Relaxed crystal structures

FeNbF6 (P-1), relaxed in r2SCAN:
{"group": "P-1", "cell": {"a": 5.242, "b": 5.373, "c": 5.538, "alpha": 88.73, "beta": 116.49, "gamma": 121.12}, "sites": [["Fe", "1a", 0, 0, 0], ["Nb", "1g", 0, 0.5, 0.5], ["F", "2i", 0.1156, 0.2493, 0.7469], ["F", "2i", 0.0886, 0.3536, 0.242], ["F", "2i", 0.5152, 0.1562, 0.2641]]}

Fe2Sc2F13 (P-4), relaxed in r2SCAN:
{"group": "P-4", "cell": {"a": 5.532, "c": 7.875}, "sites": [["Fe", "2g", 0, 0.5, 0.2504], ["Sc", "2g", 0, 0.5, 0.7511], ["F", "2g", 0, 0.5, 0.0063], ["F", "2g", 0, 0.5, 0.4953], ["F", "4h", 0.2821, 0.2931, 0.2506], ["F", "4h", 0.2068, 0.7823, 0.2542], ["F", "1a", 0, 0, 0]]}

Na2Fe2F13 (P-1), relaxed in r2SCAN:
{"group": "P-1", "cell": {"a": 5.181, "b": 5.711, "c": 7.6, "alpha": 88.97, "beta": 84.49, "gamma": 86.27}, "sites": [["Na", "2i", 0.2257, 0.2228, 0.7847], ["Fe", "2i", 0.2977, 0.2756, 0.2706], ["F", "1a", 0, 0, 0], ["F", "2i", 0.0191, 0.4226, 0.1991], ["F", "2i", 0.1576, 0.2806, 0.4881], ["F", "2i", 0.1637, 0.0013, 0.245], ["F", "2i", 0.4233, 0.8763, 0.6642], ["F", "2i", 0.4321, 0.5416, 0.2996], ["F", "2i", 0.4327, 0.2622, 0.0508]]}

FeRuF8 (C2/m), relaxed in r2SCAN:
{"group": "C2/m", "cell": {"a": 7.533, "b": 7.338, "c": 11.334, "beta": 96.76}, "sites": [["Fe", "4e", 0.25, 0.25, 0], ["Ru", "4i", 0.3103, 0, 0.2942], ["F", "4g", 0, 0.2982, 0], ["F", "4i", 0.1972, 0, 0.9604], ["F", "8j", 0.268, 0.1871, 0.1672], ["F", "8j", 0.3466, 0.1798, 0.4034], ["F", "4i", 0.5468, 0, 0.266], ["F", "4i", 0.0669, 0, 0.2993]]}

FeRhF8 (C2/m), relaxed in r2SCAN:
{"group": "C2/m", "cell": {"a": 7.517, "b": 7.375, "c": 11.223, "beta": 98}, "sites": [["Fe", "4e", 0.25, 0.25, 0], ["Rh", "4i", 0.3096, 0, 0.2942], ["F", "4g", 0, 0.3027, 0], ["F", "4i", 0.1906, 0, 0.9621], ["F", "8j", 0.2745, 0.1946, 0.1698], ["F", "8j", 0.3421, 0.176, 0.4098], ["F", "4i", 0.5456, 0, 0.2736], ["F", "4i", 0.0668, 0, 0.2893]]}

K2Fe2F13 (P-1), relaxed in r2SCAN:
{"group": "P-1", "cell": {"a": 4.941, "b": 6.385, "c": 7.96, "alpha": 83.25, "beta": 85.3, "gamma": 80.63}, "sites": [["K", "2i", 0.2917, 0.2197, 0.7432], ["Fe", "2i", 0.2167, 0.2808, 0.2572], ["F", "1a", 0, 0, 0], ["F", "2i", -0.0765, 0.3831, 0.151], ["F", "2i", 0.0217, 0.2912, 0.4499], ["F", "2i", 0.153, 0.0155, 0.2492], ["F", "2i", 0.5073, 0.1756, 0.3701], ["F", "2i", 0.2835, 0.54, 0.2654], ["F", "2i", 0.4141, 0.26, 0.0666]]}
